Relaxed surfaces of NaSrPd4Si4 (P4/mmm)

Miller indices refer to the conventional cell with roughly a = 4.2 Å, c = 9.8 Å. A slab's termination, or an adsorbate's site, needn't be the most stable one. Unless it was free, the lattice is the bulk crystal's, which may come from another functional.

A (001) slab (2 Na, 8 Pd, 8 Si and 2 Sr atoms), relaxed in RPBE:
20
Lattice="6.1492 0 0 0 6.1492 0 0 0 25.2338" pbc="T T F"
Na 0 0 7.86
Si 3.075 0 9.039
Si 0 3.075 9.039
Pd 1.542 1.542 10.101
Pd 4.607 1.542 10.101
Pd 1.542 4.607 10.101
Pd 4.607 4.607 10.101
Si 0 0 11.329
Si 3.075 3.075 11.328
Sr 3.075 0 12.617
Sr 0 3.075 12.617
Si 0 0 13.905
Si 3.075 3.075 13.905
Pd 1.533 1.533 15.133
Pd 4.617 1.533 15.133
Pd 1.533 4.617 15.133
Pd 4.617 4.617 15.133
Si 3.075 0 16.195
Si 0 3.075 16.195
Na 3.075 3.075 17.374

A (001) slab with H added as an adsorbate (1 H, 2 Na, 8 Pd, 8 Si and 2 Sr atoms), relaxed in RPBE with the first 13 atoms held:
21
Lattice="6.1492 0 0 0 6.1492 0 0 0 25.2338" pbc="T T F"
Na 0 0 6.61
Si 3.075 0 7.789
Si 0 3.075 7.789
Pd 1.542 1.542 8.851
Pd 4.607 1.542 8.851
Pd 1.542 4.607 8.851
Pd 4.607 4.607 8.851
Si 0 0 10.079
Si 3.075 3.075 10.078
Sr 3.075 0 11.367
Sr 0 3.075 11.367
Si 0 0 12.655
Si 3.075 3.075 12.655
Pd 4.635 1.55 13.918
Pd 1.511 1.553 13.921
Pd 1.511 4.594 13.921
Pd 4.635 4.597 13.916
Si 3.072 6.147 14.89
Si 6.143 3.074 15.152
Na 3.077 3.072 16.165
H 6.121 3.071 16.698

A (001) slab with CO added as an adsorbate (1 C, 2 Na, 1 O, 8 Pd, 8 Si and 2 Sr atoms), relaxed in RPBE with the first 13 atoms held:
22
Lattice="6.1492 0 0 0 6.1492 0 0 0 25.2338" pbc="T T F"
Na 0 0 6.61
Si 3.075 0 7.789
Si 0 3.075 7.789
Pd 1.542 1.542 8.851
Pd 4.607 1.542 8.851
Pd 1.542 4.607 8.851
Pd 4.607 4.607 8.851
Si 0 0 10.079
Si 3.075 3.075 10.078
Sr 3.075 0 11.367
Sr 0 3.075 11.367
Si 0 0 12.655
Si 3.075 3.075 12.655
Pd 1.514 1.557 13.908
Pd 4.635 1.557 13.908
Pd 1.514 4.593 13.907
Pd 4.635 4.593 13.907
Si 3.075 0 14.835
Si 0 3.075 15.193
Na 3.075 3.074 16.252
C 0.003 3.076 16.993
O 0.007 3.077 18.183
